Relaxed structures: CaPt3Al2

One point defect at a time was put into CaPt3Al2: Al vacancy; Pt vacancy; Ca interstitial. The perfect cell has 36 atoms. Its lattice was held, and the atoms relaxed.

CaPt3Al2 (P6/mmm), relaxed in r2SCAN:
{"group": "P6/mmm", "cell": {"a": 5.578, "c": 3.922}, "sites": [["Al", "2c", "1/3", "2/3", 0], ["Ca", "1a", 0, 0, 0], ["Pt", "3g", 0, 0.5, 0.5]]}

A neutral Al vacancy in CaPt3Al2 (P6/mmm), 36-atom cell, relaxed in r2SCAN:
{"group": "R32", "cell": {"a": 9.662, "c": 23.53}, "sites": [["Al", "3a", 0, 0, 0], ["Al", "6c", 0, 0, 0.1655], ["Al", "6c", 0, 0, 0.334], ["Al", "9d", 0, 0.3406, 0], ["Al", "9e", 0, 0.3412, 0.5], ["Ca", "9d", 0, 0.671, 0], ["Ca", "9e", 0, 0.6867, 0.5], ["Pt", "18f", 0.0005, 0.168, 0.9177], ["Pt", "18f", 0.0013, 0.1645, 0.418], ["Pt", "18f", 0.0014, 0.1667, 0.2501]]}

A neutral Al vacancy in CaPt3Al2 (P6/mmm), 36-atom cell, relaxed in PBEsol:
{"group": "R32", "cell": {"a": 9.589, "c": 23.607}, "sites": [["Al", "3b", 0, 0, 0.5], ["Al", "6c", 0, 0, 0.1658], ["Al", "6c", 0, 0, 0.3344], ["Al", "9d", 0, 0.3412, 0], ["Al", "9e", 0, 0.3405, 0.5], ["Ca", "9d", 0, 0.6863, 0], ["Ca", "9e", 0, 0.6709, 0.5], ["Pt", "18f", 0.0004, 0.1679, 0.4177], ["Pt", "18f", 0.0011, 0.1642, 0.9183], ["Pt", "18f", 0.0013, 0.1667, 0.7502]]}

A neutral Pt vacancy in CaPt3Al2 (P6/mmm), 36-atom cell, relaxed in r2SCAN:
{"group": "C2/m", "cell": {"a": 16.649, "b": 9.662, "c": 9.625, "beta": 125.0}, "sites": [["Al", "8j", 0.0821, 0.3337, 0.4216], ["Al", "8j", 0.0837, 0.1696, 0.9193], ["Al", "8j", 0.2496, 0.3373, 0.2509], ["Ca", "4i", 0.0818, 0, 0.4136], ["Ca", "4i", 0.0821, 0.5, 0.9198], ["Ca", "4i", 0.2444, 0, 0.2498], ["Pt", "2a", 0, 0, 0], ["Pt", "4e", 0.25, 0.25, 0], ["Pt", "4f", 0.25, 0.25, 0.5], ["Pt", "4i", 0.1628, 0.5, 0.3389], ["Pt", "4i", 0.1701, 0, 0.8452], ["Pt", "8j", 0.0819, 0.2486, 0.6646], ["Pt", "8j", 0.0833, 0.2503, 0.1683]]}

A neutral Pt vacancy in CaPt3Al2 (P6/mmm), 36-atom cell, relaxed in PBEsol:
{"group": "C2/m", "cell": {"a": 16.609, "b": 9.589, "c": 9.621, "beta": 125.13}, "sites": [["Al", "8j", 0.082, 0.1644, 0.7423], ["Al", "8j", 0.0836, 0.3305, 0.2483], ["Al", "8j", 0.2499, 0.1634, 0.2487], ["Ca", "4i", 0.0818, 0.5, 0.7494], ["Ca", "4i", 0.0825, 0, 0.2439], ["Ca", "4i", 0.2437, 0.5, 0.2377], ["Pt", "2b", 0, 0.5, 0], ["Pt", "4e", 0.25, 0.25, 0], ["Pt", "4f", 0.25, 0.25, 0.5], ["Pt", "4i", 0.1636, 0, 0.9892], ["Pt", "4i", 0.1699, 0.5, 0.4955], ["Pt", "8j", 0.0819, 0.2514, 0.4991], ["Pt", "8j", 0.0833, 0.2496, 0.9981]]}

A neutral Ca interstitial in CaPt3Al2 (P6/mmm), 36-atom cell, relaxed in r2SCAN:
{"group": "C2", "cell": {"a": 16.649, "b": 9.662, "c": 9.625, "beta": 125.0}, "sites": [["Al", "4c", 0.0806, 0.2501, 0.9112], ["Al", "4c", 0.0807, 0.9211, 0.9114], ["Al", "4c", 0.083, 0.4138, 0.4161], ["Al", "4c", 0.0831, 0.7574, 0.4162], ["Al", "4c", 0.2475, 0.9219, 0.7451], ["Al", "4c", 0.2476, 0.2494, 0.7452], ["Ca", "2b", 0, 0.0856, 0.5], ["Ca", "4c", 0.0779, 0.5856, 0.9221], ["Ca", "4c", 0.1317, 0.0856, 0.3683], ["Ca", "4c", 0.2289, 0.5856, 0.7711], ["Pt", "2a", 0, 0.0856, 0], ["Pt", "2b", 0, 0.5856, 0.5], ["Pt", "4c", 0.0845, 0.8316, 0.1616], ["Pt", "4c", 0.0845, 0.3396, 0.1615], ["Pt", "4c", 0.0855, 0.8279, 0.6722], ["Pt", "4c", 0.0855, 0.3433, 0.6722], ["Pt", "4c", 0.1616, 0.5856, 0.3305], ["Pt", "4c", 0.1722, 0.0856, 0.8432], ["Pt", "4c", 0.25, 0.3356, 0], ["Pt", "4c", 0.25, 0.3356, 0.5]]}

A neutral Ca interstitial in CaPt3Al2 (P6/mmm), 36-atom cell, relaxed in PBEsol:
{"group": "C2", "cell": {"a": 16.609, "b": 9.589, "c": 9.621, "beta": 125.13}, "sites": [["Al", "4c", 0.0803, 0.75, 0.25], ["Al", "4c", 0.0807, 0.0788, 0.2501], ["Al", "4c", 0.0829, 0.5865, 0.75], ["Al", "4c", 0.0831, 0.2424, 0.7499], ["Al", "4c", 0.2473, 0.0779, 0.7499], ["Al", "4c", 0.2476, 0.7508, 0.7499], ["Ca", "2b", 0, 0.9143, 0.5], ["Ca", "4c", 0.0782, 0.4144, 0.2345], ["Ca", "4c", 0.1312, 0.9145, 0.8936], ["Ca", "4c", 0.2295, 0.4143, 0.6886], ["Pt", "2a", 0, 0.9145, 0], ["Pt", "2b", 0, 0.4144, 0.5], ["Pt", "4c", 0.0844, 0.1685, 0.0072], ["Pt", "4c", 0.0846, 0.6605, 0.0077], ["Pt", "4c", 0.0856, 0.1723, 0.4987], ["Pt", "4c", 0.0857, 0.6563, 0.4992], ["Pt", "4c", 0.1615, 0.4144, 0.9925], ["Pt", "4c", 0.1724, 0.9143, 0.501], ["Pt", "4c", 0.2499, 0.6643, 0.4997], ["Pt", "4c", 0.25, 0.6644, 0.9998]]}
